Relaxed structures from a DFT study of MgCp2 adsorbed on bare AlN(10-10)

They can include metastable forms and reference structures, such as a clean host or a free molecule. Learned potentials proposed many of the starting structures, and made any amorphous part.

A slab (Al48C10H10MgN48), relaxed in r2SCAN+rVV10 with the first 48 atoms held:
117
Lattice="10.556 0 0 -4.6852 8.7729 0 0 0 30" pbc="T T F"
N 8.3 0.931 5.001
N 0.482 2.393 5
N 3.22 3.856 5
N 5.958 5.318 5
N -1.861 6.78 5
N 0.877 8.242 5
Al 1.306 0.851 5.201
Al 4.044 2.313 5.201
Al 6.782 3.775 5.202
Al -1.037 5.237 5.201
Al 1.701 6.699 5.201
Al 4.439 8.161 5.201
Al 6.656 0.716 5.763
N 3.024 0.928 5.84
Al -1.162 2.178 5.763
N 5.762 2.39 5.841
Al 1.576 3.64 5.763
N -2.057 3.853 5.841
Al 4.313 5.102 5.763
N 0.681 5.315 5.84
Al -3.505 6.564 5.763
N 3.419 6.777 5.84
Al -0.767 8.026 5.763
N -4.399 8.239 5.84
N 6.92 0.221 7.64
N -0.898 1.683 7.64
N 1.84 3.146 7.64
N 4.577 4.608 7.64
N -3.241 6.07 7.64
N -0.503 7.532 7.64
Al -0.009 0.019 7.68
Al 2.728 1.482 7.68
Al 5.466 2.944 7.681
Al -2.352 4.406 7.681
Al 0.386 5.868 7.68
Al 3.123 7.33 7.68
Al 5.277 0.003 8.512
N 1.644 0.218 8.535
Al 8.015 1.465 8.512
N 4.381 1.681 8.535
Al 0.197 2.927 8.512
N 7.119 3.143 8.536
Al 2.934 4.389 8.512
N -0.699 4.605 8.535
Al 5.673 5.851 8.512
N 2.038 6.067 8.535
Al -2.146 7.314 8.512
N 4.777 7.529 8.535
Al 1.371 0.75 10.327
N 8.29 0.951 10.325
N 0.47 2.412 10.325
Al 6.83 3.65 10.335
N 3.196 3.873 10.345
Al -0.961 5.127 10.334
N 5.934 5.327 10.307
N -1.856 6.805 10.306
Al 4.485 8.051 10.327
N 0.874 8.27 10.345
Al 4.09 2.19 10.357
Al 1.776 6.591 10.357
Al -3.519 6.589 11.136
Al 6.66 0.757 11.22
Al -1.184 2.217 11.198
N 5.734 2.405 11.216
Al 1.538 3.659 11.22
N -2.066 3.871 11.155
Al 4.297 5.139 11.194
N 0.683 5.345 11.217
Al -0.79 8.06 11.194
N -4.411 8.26 11.162
N 2.986 0.947 11.259
N 3.423 6.818 11.258
Al 10.549 0.01 12.932
N -3.229 6.046 12.894
N -0.893 1.672 13.018
Al -2.336 4.375 12.969
N 4.579 4.597 13.035
N -0.498 7.524 13.036
N 6.973 0.222 13.089
Al 2.708 1.423 13.149
Al 5.467 2.907 13.07
N 1.807 3.101 13.09
Al 0.414 5.846 13.072
Al 3.182 7.314 13.148
Al 5.229 0.124 13.66
Al 2.859 4.496 13.661
Al 5.698 5.893 13.731
Al -2.198 7.316 13.729
Al 7.985 1.618 13.848
Al 0.083 3.036 13.846
N 7.106 3.175 13.781
N -0.72 4.633 13.785
N 1.583 0.122 13.922
N 4.375 1.657 13.883
N 2.06 6.059 13.884
N 4.888 7.523 13.919
H 6.6 4.626 15.311
H -1.658 5.871 15.336
Mg 6.186 8.178 15.456
H -1.989 3.727 15.695
C 6.73 5.599 15.824
C -2.552 6.288 15.838
C 9.041 2.82 16.015
C 8.388 1.587 16.217
C -0.137 2.659 16.245
H 7.312 1.467 16.297
H 0.573 3.475 16.339
C 9.36 0.695 16.773
C 0.039 1.347 16.79
C 5.986 6.072 16.924
C -2.559 7.16 16.946
H 0.969 0.971 17.2
H 4.987 5.753 17.192
H -1.75 7.816 17.236
H 4.451 8.481 17.16
C 6.75 7.048 17.596
H 6.44 7.603 18.471

A slab (Al48C10H10MgN48), relaxed in r2SCAN+rVV10 with the first 48 atoms held:
117
Lattice="10.556 0 0 -4.6852 8.7729 0 0 0 30" pbc="T T F"
N 8.3 0.931 5.001
N 0.482 2.393 5
N 3.22 3.856 5
N 5.958 5.318 5
N -1.861 6.78 5
N 0.877 8.242 5
Al 1.306 0.851 5.201
Al 4.044 2.313 5.201
Al 6.782 3.775 5.202
Al -1.037 5.237 5.201
Al 1.701 6.699 5.201
Al 4.439 8.161 5.201
Al 6.656 0.716 5.763
N 3.024 0.928 5.84
Al -1.162 2.178 5.763
N 5.762 2.39 5.841
Al 1.576 3.64 5.763
N -2.057 3.853 5.841
Al 4.313 5.102 5.763
N 0.681 5.315 5.84
Al -3.505 6.564 5.763
N 3.419 6.777 5.84
Al -0.767 8.026 5.763
N -4.399 8.239 5.84
N 6.92 0.221 7.64
N -0.898 1.683 7.64
N 1.84 3.146 7.64
N 4.577 4.608 7.64
N -3.241 6.07 7.64
N -0.503 7.532 7.64
Al -0.009 0.019 7.68
Al 2.728 1.482 7.68
Al 5.466 2.944 7.681
Al -2.352 4.406 7.681
Al 0.386 5.868 7.68
Al 3.123 7.33 7.68
Al 5.277 0.003 8.512
N 1.644 0.218 8.535
Al 8.015 1.465 8.512
N 4.381 1.681 8.535
Al 0.197 2.927 8.512
N 7.119 3.143 8.536
Al 2.934 4.389 8.512
N -0.699 4.605 8.535
Al 5.673 5.851 8.512
N 2.038 6.067 8.535
Al -2.146 7.314 8.512
N 4.777 7.529 8.535
N 8.282 0.948 10.328
Al 4.095 2.193 10.341
N 0.47 2.409 10.331
Al 6.855 3.664 10.335
N 3.207 3.876 10.319
N 5.963 5.339 10.307
Al 1.751 6.585 10.329
N -1.871 6.807 10.338
Al 4.504 8.056 10.33
N 0.863 8.256 10.315
Al 1.357 0.721 10.358
Al -0.965 5.135 10.358
Al 6.611 0.751 11.183
N 2.998 0.947 11.215
Al 9.372 2.204 11.185
N 5.75 2.42 11.176
Al 1.559 3.678 11.18
N -2.055 3.881 11.218
Al 4.323 5.13 11.164
Al 7.024 6.591 11.204
N 3.41 6.79 11.172
Al -0.771 8.066 11.21
N 0.687 5.354 11.259
N 6.118 8.253 11.258
Al 3.139 7.306 12.944
N 6.9 0.18 13.001
N 9.662 1.638 13.04
Al 5.479 2.924 13.018
N 1.84 3.141 13.023
N 4.616 4.62 12.957
N 7.31 6.063 13.029
N -0.466 7.529 13.046
Al 2.739 1.451 13.077
Al -2.331 4.388 13.078
Al 0.426 5.861 13.151
Al 5.851 8.721 13.151
Al 7.925 1.56 13.64
Al -2.194 7.428 13.649
Al 0.122 3.041 13.656
Al 2.945 4.461 13.658
N 4.372 1.726 13.793
N 7.129 3.118 13.801
Al 5.209 0.134 13.873
N 1.646 0.195 13.88
N -0.684 4.597 13.882
Al 5.652 5.881 13.886
N 2.141 6.064 13.95
N 4.688 7.472 13.968
H 6.948 4.66 15.522
Mg 3.302 6.938 15.553
H 4.611 3.446 15.681
H 4.058 0.286 15.817
H 6.319 1.704 15.925
C 6.051 5.159 15.883
C 4.831 4.427 16.097
C 0.351 8.642 16.05
C 6.204 0.676 16.247
C 6.014 6.29 16.752
H -0.161 6.611 16.824
H 6.788 7.04 16.848
C 0.548 7.424 16.756
C 4.058 5.134 17.016
C 2.43 8.709 17.01
H 8.056 0.308 17.394
H 3.109 4.803 17.417
C 4.798 6.296 17.423
C 1.801 7.465 17.355
H 2.192 6.726 18.038
H 4.493 7.015 18.17
